Relaxed structures from a DFT study of the Σ3 (11-1)/(-1-15)[1-10] asymmetric tilt grain boundary in bcc Nb

They can include metastable forms and reference structures, such as a clean host or a free molecule. Learned potentials proposed many of the starting structures, and made any amorphous part.

One form of the boundary (Nb82), relaxed in r2SCAN:
82
Lattice="4.6718 0 0 2.3359 12.1376 -0.0032 0 -0.6095 26.171" pbc="T T T"
Nb 0 0 0
Nb 2.336 3.991 0.074
Nb 4.672 5.379 0.947
Nb 2.336 9.51 0.882
Nb 2.336 1.309 1.035
Nb 2.336 6.781 1.832
Nb 4.672 10.813 1.906
Nb 4.672 2.651 1.984
Nb 4.672 8.133 2.728
Nb 4.672 -0.005 2.916
Nb 2.336 4.025 2.898
Nb 4.672 5.402 3.718
Nb 2.336 9.456 3.772
Nb 2.336 1.326 3.921
Nb 2.336 6.739 4.686
Nb 4.672 10.829 4.782
Nb 4.672 2.626 4.865
Nb 4.672 8.319 5.496
Nb 2.336 4.088 5.751
Nb 2.336 11.885 5.904
Nb 4.672 5.972 6.497
Nb 2.336 1.419 6.737
Nb 2.336 8.805 6.923
Nb 4.672 3.582 7.539
Nb 4.672 10.91 7.65
Nb 2.336 5.972 8.031
Nb 4.672 1.035 8.401
Nb 4.672 8.267 8.572
Nb 2.336 3.303 9.037
Nb 2.336 10.532 9.191
Nb 4.672 5.585 9.621
Nb 2.336 0.638 9.93
Nb 2.336 7.837 10.145
Nb 4.672 2.856 10.627
Nb 4.672 10.082 10.773
Nb 2.336 5.107 11.225
Nb 4.672 0.145 11.518
Nb 4.672 7.373 11.754
Nb 2.336 2.381 12.227
Nb 2.336 9.591 12.385
Nb 4.672 4.645 12.813
Nb 4.672 11.829 13.082
Nb 2.336 6.877 13.358
Nb 4.672 1.93 13.786
Nb 4.672 9.14 13.943
Nb 2.336 4.149 14.416
Nb 2.336 11.376 14.653
Nb 4.672 6.414 14.946
Nb 2.336 1.439 15.398
Nb 2.336 8.665 15.543
Nb 4.672 3.684 16.026
Nb 4.672 10.884 16.241
Nb 2.336 5.937 16.55
Nb 4.672 0.989 16.98
Nb 4.672 8.219 17.134
Nb 2.336 3.254 17.599
Nb 2.336 10.486 17.77
Nb 4.672 5.549 18.14
Nb 2.336 0.611 18.52
Nb 2.336 7.939 18.631
Nb 4.672 2.716 19.248
Nb 4.672 10.102 19.433
Nb 2.336 5.549 19.673
Nb 4.672 -0.364 20.267
Nb 4.672 7.433 20.42
Nb 2.336 3.203 20.674
Nb 2.336 8.895 21.306
Nb 2.336 0.692 21.389
Nb 4.672 4.782 21.485
Nb 4.672 10.195 22.25
Nb 4.672 2.065 22.399
Nb 2.336 6.119 22.453
Nb 4.672 7.496 23.273
Nb 2.336 11.526 23.255
Nb 2.336 3.388 23.443
Nb 2.336 8.871 24.187
Nb 2.336 0.708 24.265
Nb 4.672 4.74 24.339
Nb 4.672 10.212 25.136
Nb 2.336 6.143 25.224
Nb 4.672 2.011 25.289
Nb 4.672 7.53 26.096

The cleaved cell (Nb15, net moment 1.4 μB), relaxed in r2SCAN:
15
Lattice="4.6718 0 0 -2.3359 4.0459 0 0 0 27.3043" pbc="T T F"
Nb 2.334 1.352 7.332
Nb -0.002 2.7 8.031
Nb -0.002 0.003 8.837
Nb 2.334 1.352 9.908
Nb -0.002 2.7 10.787
Nb -0.002 0.003 11.736
Nb 2.334 1.352 12.714
Nb -0.002 2.7 13.652
Nb -0.002 0.003 14.59
Nb 2.334 1.352 15.568
Nb -0.002 2.7 16.517
Nb -0.002 0.003 17.396
Nb 2.334 1.352 18.467
Nb -0.002 2.7 19.273
Nb -0.002 0.003 19.972
